Relaxed crystal structures

Mg3AuGa3 (C2/m), relaxed in r2SCAN:
{"group": "C2/m", "cell": {"a": 9.852, "b": 3.69, "c": 15.073, "beta": 105}, "sites": [["Mg", "4i", -0.0016, 0, 0.3594], ["Mg", "4i", 0.1195, 0, 0.9266], ["Mg", "4i", 0.2374, 0, 0.2244], ["Au", "4i", 0.2803, 0, 0.634], ["Ga", "4i", 0.3611, 0, 0.4761], ["Ga", "4i", 0.3951, 0, 0.9275], ["Ga", "4i", 0.4892, 0, 0.7845]]}

ZnGa3Al3 (R3), relaxed in r2SCAN:
{"group": "R3", "cell": {"a": 7.505, "c": 7.032}, "sites": [["Zn", "3a", 0, 0, 0], ["Al", "9b", 0.4288, 0.144, 0.0089], ["Ga", "9b", 0.5762, 0.855, 0.0088]]}

ZnGa3Al3 (R3), relaxed in PBEsol:
{"group": "R3", "cell": {"a": 7.524, "c": 7.041}, "sites": [["Zn", "3a", 0, 0, 0], ["Al", "9b", 0.4284, 0.1443, 0.0078], ["Ga", "9b", 0.5756, 0.8547, 0.0068]]}

Cu3ZnGa3 (R3m), relaxed in r2SCAN:
{"group": "R3m", "cell": {"a": 4.128, "c": 20.048}, "sites": [["Cu", "3a", 0, 0, 0], ["Cu", "3a", 0, 0, 0.2497], ["Cu", "3a", 0, 0, 0.748], ["Zn", "3a", 0, 0, 0.3804], ["Ga", "3a", 0, 0, 0.6213], ["Ga", "3a", 0, 0, 0.127], ["Ga", "3a", 0, 0, 0.8693]]}

Cu4Ga3 (R3m), relaxed in r2SCAN:
{"group": "R3m", "cell": {"a": 4.079, "c": 20.02}, "sites": [["Cu", "3a", 0, 0, 0], ["Cu", "3a", 0, 0, 0.2501], ["Cu", "3a", 0, 0, 0.7488], ["Cu", "3a", 0, 0, 0.3781], ["Ga", "3a", 0, 0, 0.6251], ["Ga", "3a", 0, 0, 0.1255], ["Ga", "3a", 0, 0, 0.8695]]}

Li3Ga3Ge (P-4m2), relaxed in r2SCAN:
{"group": "P-4m2", "cell": {"a": 4.29, "c": 6.113}, "sites": [["Ge", "1a", 0, 0, 0], ["Ga", "1c", 0.5, 0.5, 0.5], ["Ga", "2g", 0, 0.5, 0.2494], ["Li", "2g", 0, 0.5, 0.7734], ["Li", "1d", 0, 0, 0.5]]}

Cu3Ga3Al (P-3m1), relaxed in r2SCAN:
{"group": "P-3m1", "cell": {"a": 4.045, "c": 14.904}, "sites": [["Cu", "1a", 0, 0, 0], ["Cu", "2d", "1/3", "2/3", 0.0507], ["Al", "2d", "2/3", "1/3", 0.113], ["Ga", "2d", "1/3", "2/3", 0.2171], ["Cu", "2d", "2/3", "1/3", 0.2778], ["Ga", "2c", 0, 0, 0.332], ["Ga", "2d", "2/3", "1/3", 0.4444], ["Cu", "1b", 0, 0, 0.5]]}

Ni3Ga3Al (R3m), relaxed in r2SCAN:
{"group": "R3m", "cell": {"a": 4.033, "c": 19.412}, "sites": [["Ni", "3a", 0, 0, 0], ["Ni", "3a", 0, 0, 0.2528], ["Ni", "3a", 0, 0, 0.7458], ["Al", "3a", 0, 0, 0.3793], ["Ga", "3a", 0, 0, 0.62], ["Ga", "3a", 0, 0, 0.1283], ["Ga", "3a", 0, 0, 0.8695]]}

Au3ZnGa3 (R3m), relaxed in PBEsol:
{"group": "R3m", "cell": {"a": 4.278, "c": 23.393}, "sites": [["Au", "3a", 0, 0, 0], ["Au", "3a", 0, 0, 0.2381], ["Au", "3a", 0, 0, 0.7536], ["Zn", "3a", 0, 0, 0.3756], ["Ga", "3a", 0, 0, 0.6209], ["Ga", "3a", 0, 0, 0.1245], ["Ga", "3a", 0, 0, 0.866]]}

Cu3Ga3Al (P3m1), relaxed in r2SCAN:
{"group": "P3m1", "cell": {"a": 4.036, "c": 7.455}, "sites": [["Cu", "1a", 0, 0, 0], ["Ga", "1b", "1/3", "2/3", 0.1186], ["Ga", "1c", "2/3", "1/3", 0.8797], ["Ga", "1a", 0, 0, 0.3268], ["Cu", "1b", "1/3", "2/3", 0.4584], ["Cu", "1c", "2/3", "1/3", 0.545], ["Al", "1a", 0, 0, 0.6715]]}

Cu3ZnGa3 (P4mm), relaxed in r2SCAN:
{"group": "P4mm", "cell": {"a": 2.861, "c": 11.871}, "sites": [["Ga", "1a", 0, 0, 0], ["Cu", "1b", 0.5, 0.5, 0.1316], ["Ga", "1a", 0, 0, 0.2704], ["Cu", "1b", 0.5, 0.5, 0.4034], ["Zn", "1a", 0, 0, 0.5324], ["Cu", "1b", 0.5, 0.5, 0.6624], ["Ga", "1a", 0, 0, 0.7912]]}

Cu3ZnGa3 (R-3m), relaxed in r2SCAN:
{"group": "R-3m", "cell": {"a": 4.118, "c": 41.388}, "sites": [["Ga", "6c", 0, 0, 0.0309], ["Cu", "6c", 0, 0, 0.0907], ["Ga", "6c", 0, 0, 0.1501], ["Cu", "6c", 0, 0, 0.2088], ["Ga", "6c", 0, 0, 0.268], ["Cu", "6c", 0, 0, 0.3261], ["Zn", "6c", 0, 0, 0.4413]]}

Cu3Ga3Al (P-3m1), relaxed in PBEsol:
{"group": "P-3m1", "cell": {"a": 4.036, "c": 14.871}, "sites": [["Cu", "1a", 0, 0, 0], ["Cu", "2d", "1/3", "2/3", 0.0507], ["Al", "2d", "2/3", "1/3", 0.1129], ["Ga", "2d", "1/3", "2/3", 0.2174], ["Cu", "2d", "2/3", "1/3", 0.2779], ["Ga", "2c", 0, 0, 0.332], ["Ga", "2d", "2/3", "1/3", 0.4445], ["Cu", "1b", 0, 0, 0.5]]}
